Relaxed structures from a DFT study of gaseous PO(OMe)2; name: dimethoxooxophosphorus

They can include metastable forms and fragments. An ion may have rearranged or come apart. Learned potentials proposed many of the starting structures.

The neutral form of PO(OMe)2 (2 C, 6 H, 3 O and 1 P atoms, doublet), relaxed in ωB97X-D3(BJ):
12
pbc="F F F"
P -0.433 0.07 0.265
O -1.134 0.828 -0.791
C -0.794 -2.225 -0.902
O 0.079 -1.395 -0.119
H -1.668 -2.519 -0.316
H -1.112 -1.698 -1.802
H -0.216 -3.11 -1.164
C 1.051 2.084 0.973
O 0.961 0.664 0.775
H 2.098 2.295 1.185
H 0.436 2.391 1.822
H 0.732 2.613 0.074

The cation of PO(OMe)2 (2 C, 6 H, 3 O and 1 P atoms, charge +1, singlet), relaxed in ωB97X-D3(BJ):
12
pbc="F F F"
P -0.133 0.123 -0.2
O -0.835 0.773 -1.272
C -1.333 -2.251 -0.285
O -0.343 -1.293 0.286
H -1.988 -2.51 0.541
H -1.87 -1.773 -1.102
H -0.746 -3.101 -0.621
C 1.483 2.112 0.513
O 0.958 0.723 0.656
H 2.544 1.996 0.31
H 1.303 2.586 1.474
H 0.961 2.614 -0.298

The anion of PO(OMe)2 (2 C, 6 H, 3 O and 1 P atoms, charge -1, singlet), relaxed in ωB97X-D3(BJ):
12
pbc="F F F"
P 0.37 -0.816 1.491
O -1.023 -0.254 1.704
C -0.53 -1.333 -0.981
O 0.268 -1.78 0.087
H -1.417 -0.802 -0.615
H 0.034 -0.66 -1.644
H -0.852 -2.201 -1.57
C 0.6 1.608 0.287
O 1.265 0.487 0.814
H 1.156 2.515 0.559
H -0.42 1.677 0.679
H 0.548 1.56 -0.812
